Relaxed structures: I-4 Ni3P(110) on P42/mnm MgSb2O6(100)

3 cells of Ni3P(110) on 2 of MgSb2O6(100), with [1-1-3] along [001]; the film is strained by +4.9% and +1.3% in the plane and −2.5% along its normal. The learned potential PET-MAD placed the film on the substrate, for up to three pairs of terminations. DFT then relaxed up to 6 Å on each side of the interface, with the rest of the substrate held and the rest of the film rigid, and the same atoms of each slab alone.

The interface (16 Mg, 72 Ni, 96 O, 24 P and 32 Sb atoms), relaxed in r2SCAN+rVV10:
240
Lattice="0 9.2538 0 -9.3006 0 0 0 0 44.8" pbc="T T F"
O -6.383 2.961 7.119
O -1.733 2.961 7.119
O -6.38 6.292 7.119
O -1.729 6.292 7.119
O -6.156 0 7.248
O -1.505 0 7.248
Mg -6.933 4.627 8.092
Mg -2.282 4.627 8.092
Sb -6.891 1.557 8.227
Sb -2.241 1.557 8.227
Sb -6.89 7.695 8.226
Sb -2.24 7.695 8.226
O -7.99 0 8.952
O -3.34 0 8.952
O -8.031 3.017 9.064
O -3.381 3.017 9.064
O -8.033 6.237 9.063
O -3.382 6.237 9.063
O -5.622 1.556 9.703
O -0.971 1.556 9.703
O -5.605 4.627 9.669
O -0.955 4.627 9.669
O -5.623 7.698 9.704
O -0.973 7.698 9.704
Mg -9.277 0 10.581
Mg -4.627 0 10.581
Sb -4.665 3.082 10.554
Sb -0.014 3.082 10.554
Sb -4.665 6.173 10.554
Sb -0.015 6.173 10.554
O -8.414 4.628 11.431
O -3.764 4.628 11.431
O -8.358 1.589 11.464
O -3.708 1.589 11.464
O -8.358 7.665 11.464
O -3.708 7.665 11.464
O -6.079 0.001 12.019
O -1.429 0.001 12.019
O -6.045 3.043 11.982
O -1.395 3.043 11.982
O -6.044 6.211 11.983
O -1.394 6.211 11.983
Sb -6.975 1.55 12.898
Sb -2.325 1.55 12.898
Mg -6.975 4.627 12.898
Mg -2.325 4.627 12.898
Sb -6.975 7.703 12.898
Sb -2.325 7.703 12.898
O -7.864 0 13.786
O -3.213 0 13.786
O -7.896 3.041 13.819
O -3.246 3.041 13.819
O -7.896 6.212 13.819
O -3.246 6.212 13.819
O -5.571 1.585 14.302
O -0.921 1.585 14.302
O -5.539 4.627 14.334
O -0.888 4.627 14.334
O -5.571 7.668 14.302
O -0.921 7.668 14.302
Mg -4.65 0 15.223
Mg 0 0 15.223
Sb -4.65 3.076 15.223
Sb 0 3.076 15.223
Sb -4.65 6.177 15.223
Sb 0 6.177 15.223
O -8.38 1.585 16.144
O -3.729 1.585 16.144
O -8.412 4.627 16.111
O -3.762 4.627 16.111
O -8.38 7.668 16.144
O -3.729 7.668 16.144
O -6.055 3.041 16.627
O -1.404 3.041 16.627
O -6.055 6.212 16.627
O -1.404 6.212 16.627
O -6.087 0 16.66
O -1.437 0 16.66
Sb -6.975 1.55 17.548
Sb -2.325 1.55 17.548
Mg -6.975 4.627 17.548
Mg -2.325 4.627 17.548
Sb -6.975 7.703 17.548
Sb -2.325 7.703 17.548
O -7.864 0 18.436
O -3.213 0 18.436
O -7.896 3.041 18.469
O -3.246 3.041 18.469
O -7.896 6.212 18.469
O -3.246 6.212 18.469
O -5.571 1.585 18.952
O -0.921 1.585 18.952
O -5.539 4.627 18.985
O -0.888 4.627 18.985
O -5.571 7.668 18.952
O -0.921 7.668 18.952
Mg -4.65 0 19.873
Mg 0 0 19.873
Sb -4.65 3.076 19.873
Sb 0 3.076 19.873
Sb -4.65 6.177 19.873
Sb 0 6.177 19.873
O -8.338 1.591 20.78
O -3.74 1.582 20.758
O -8.405 4.626 20.765
O -3.763 4.624 20.752
O -8.372 7.654 20.815
O -3.712 7.667 20.753
O -1.443 0.009 21.299
O -5.994 3.048 21.317
O -1.41 3.037 21.282
O -6.032 6.219 21.344
O -1.405 6.202 21.285
O -6.044 9.194 21.36
Sb -6.893 1.517 22.167
Sb -2.37 1.551 22.152
Mg -2.381 4.627 22.224
Sb -2.341 7.7 22.175
Mg -6.955 4.655 22.259
Sb -7.021 7.664 22.284
O -7.884 0.039 23.048
O -3.278 0.014 22.992
O -7.853 3.007 23.022
O -3.328 2.997 23.118
O -3.332 6.249 23.074
O -7.996 6.218 23.223
O -1.052 1.573 23.621
O -0.94 4.534 23.627
O -1.026 7.718 23.623
O -5.639 1.59 23.745
O -5.54 4.664 23.816
O -5.668 7.705 23.759
Sb -9.235 3.042 24.324
Mg -0.003 0.009 24.398
Mg -4.555 0.011 24.46
Sb -4.57 6.246 24.643
Sb -4.584 3.105 24.658
Sb -0.166 6.209 24.712
O -8.334 4.449 25.341
O -3.367 4.69 25.282
O -8.469 7.808 25.445
O -3.521 7.759 25.383
O -8.666 1.599 25.467
O -3.679 1.503 25.584
Ni -2.097 5.138 26.715
Ni -2.448 1.21 27.014
Ni -5.073 1.987 27.016
Ni -5.606 6.961 27.122
Ni -8.69 4.21 27.227
Ni -2.944 7.793 27.221
Ni -8.216 8.169 27.23
Ni -8.98 1.572 27.345
Ni -5.836 4.496 27.361
P -1.418 3.136 27.468
P -7.588 6.107 27.662
P -4.838 9.081 27.654
P -0.999 8.89 27.794
P -7.032 2.683 27.86
P -3.923 5.71 27.897
Ni -0.573 6.526 28.089
Ni -6.757 0.528 28.289
Ni -3.454 3.546 28.256
Ni -1.394 1.582 29.124
Ni -3.869 0.991 29.247
Ni -7.474 4.591 29.24
Ni -4.436 7.622 29.216
Ni -0.737 4.135 29.303
Ni -6.961 7.292 29.359
Ni -8.829 8.938 29.528
Ni -5.604 2.704 29.587
Ni -2.522 5.776 29.594
Ni -1.99 8.249 29.64
Ni -8.172 2.148 29.721
Ni -5.024 5.181 29.753
Ni -9.281 6.308 30.491
Ni -6.159 0.11 30.598
Ni -3.07 3.164 30.595
P -0.855 2.655 30.897
P -7.066 5.788 30.933
P -3.961 8.844 30.906
P -6.717 2.079 31.413
P -3.601 5.151 31.435
P -0.536 8.249 31.384
Ni -2.146 0.822 31.461
Ni -8.362 3.955 31.49
Ni -5.272 7.031 31.5
Ni -8.74 0.959 31.816
Ni -4.535 1.602 31.81
Ni -5.643 4.025 31.827
Ni -1.435 4.693 31.788
Ni -2.537 7.145 31.811
Ni -7.675 7.788 31.814
Ni -0.974 2.501 33.087
Ni -7.175 5.585 33.087
Ni -4.074 8.67 33.087
Ni -6.534 0.526 33.165
Ni -3.433 3.611 33.165
Ni -0.333 6.696 33.165
Ni -7.332 2.905 33.447
Ni -4.232 5.989 33.447
Ni -1.132 9.074 33.447
P -2.963 1.445 33.513
P -9.163 4.53 33.513
P -6.063 7.614 33.513
P -8.568 1.113 34.012
P -5.468 4.197 34.012
P -2.368 7.282 34.012
Ni -4.952 1.982 34.342
Ni -1.851 5.067 34.342
Ni -8.052 8.152 34.342
Ni -2.926 0.049 35.239
Ni -9.126 3.133 35.239
Ni -6.026 6.218 35.239
Ni -2.342 2.501 35.378
Ni -8.543 5.586 35.378
Ni -5.442 8.671 35.378
Ni -7.177 1.198 35.634
Ni -4.077 4.282 35.634
Ni -0.977 7.367 35.634
Ni -0.395 0.584 35.689
Ni -6.595 3.668 35.689
Ni -3.495 6.753 35.689
Ni -4.84 1.687 36.73
Ni -1.74 4.771 36.73
Ni -7.94 7.856 36.73
P -2.707 1.168 37.209
P -8.907 4.253 37.209
P -5.807 7.337 37.209
Ni -0.726 2.279 37.449
Ni -6.926 5.364 37.449
Ni -3.826 8.448 37.449
P -8.449 0.651 37.536
P -5.349 3.736 37.536
P -2.249 6.821 37.536
Ni -6.328 0.147 37.666
Ni -7.436 2.662 37.668
Ni -3.228 3.232 37.666
Ni -4.336 5.746 37.668
Ni -0.127 6.317 37.666
Ni -1.236 8.831 37.668

The strained slab of I-4 Ni3P(110) alone (72 Ni and 24 P atoms), relaxed in r2SCAN+rVV10:
96
Lattice="0 9.2538 0 -9.3006 0 0 0 0 24" pbc="T T F"
Ni -2.37 0.716 6.823
Ni -4.911 1.829 6.801
Ni -8.57 3.8 6.823
Ni -1.81 4.914 6.801
Ni -5.47 6.885 6.823
Ni -8.011 7.998 6.8
P -1.3 2.796 6.927
P -7.501 5.881 6.927
P -4.4 8.966 6.927
Ni -8.989 1.224 7.017
Ni -5.889 4.309 7.017
Ni -2.789 7.393 7.017
P -6.987 2.312 7.221
P -3.887 5.396 7.22
P -0.786 8.481 7.221
Ni -6.453 0.196 7.717
Ni -3.353 3.281 7.717
Ni -0.253 6.366 7.718
Ni -3.844 0.969 8.838
Ni -1.357 1.559 8.791
Ni -0.745 4.053 8.838
Ni -7.558 4.644 8.791
Ni -6.945 7.138 8.838
Ni -4.458 7.728 8.791
Ni -5.638 2.702 9.071
Ni -2.538 5.787 9.071
Ni -8.739 8.872 9.071
Ni -8.107 2.142 9.176
Ni -5.007 5.227 9.176
Ni -1.907 8.311 9.176
Ni -6.25 0.132 10.114
Ni -3.15 3.216 10.114
Ni -0.05 6.3 10.115
P -0.954 2.703 10.479
P -7.155 5.788 10.479
P -4.054 8.872 10.479
P -6.756 2.121 10.92
P -3.656 5.206 10.92
P -0.556 8.29 10.92
Ni -2.22 0.821 11.02
Ni -8.421 3.906 11.02
Ni -5.321 6.99 11.02
Ni -8.776 1.001 11.321
Ni -4.603 1.632 11.345
Ni -5.676 4.086 11.321
Ni -1.503 4.716 11.345
Ni -2.576 7.171 11.322
Ni -7.703 7.801 11.345
Ni -1.016 2.51 12.62
Ni -7.216 5.595 12.62
Ni -4.116 8.68 12.62
Ni -6.575 0.536 12.698
Ni -3.475 3.621 12.698
Ni -0.375 6.705 12.698
P -3.005 1.455 13.047
Ni -7.374 2.914 12.98
P -9.205 4.539 13.047
Ni -4.274 5.999 12.98
P -6.105 7.624 13.047
Ni -1.173 9.083 12.98
P -8.61 1.122 13.546
P -5.51 4.207 13.546
P -2.409 7.292 13.546
Ni -4.993 1.992 13.875
Ni -1.893 5.077 13.875
Ni -8.094 8.161 13.875
Ni -2.968 0.058 14.772
Ni -9.168 3.143 14.772
Ni -6.068 6.228 14.772
Ni -2.384 2.511 14.912
Ni -8.584 5.596 14.912
Ni -5.484 8.68 14.912
Ni -0.436 0.593 15.223
Ni -7.219 1.208 15.168
Ni -6.637 3.678 15.223
Ni -4.119 4.292 15.168
Ni -3.536 6.763 15.223
Ni -1.019 7.377 15.168
Ni -4.882 1.696 16.264
Ni -1.781 4.781 16.264
Ni -7.982 7.865 16.264
P -2.749 1.178 16.742
P -8.949 4.262 16.742
P -5.849 7.347 16.742
Ni -0.767 2.289 16.982
Ni -6.968 5.373 16.982
Ni -3.868 8.458 16.982
P -8.491 0.661 17.069
P -5.391 3.746 17.069
P -2.291 6.83 17.069
Ni -6.369 0.157 17.2
Ni -7.478 2.671 17.202
Ni -3.269 3.242 17.2
Ni -4.378 5.756 17.202
Ni -0.169 6.326 17.2
Ni -1.278 8.841 17.202
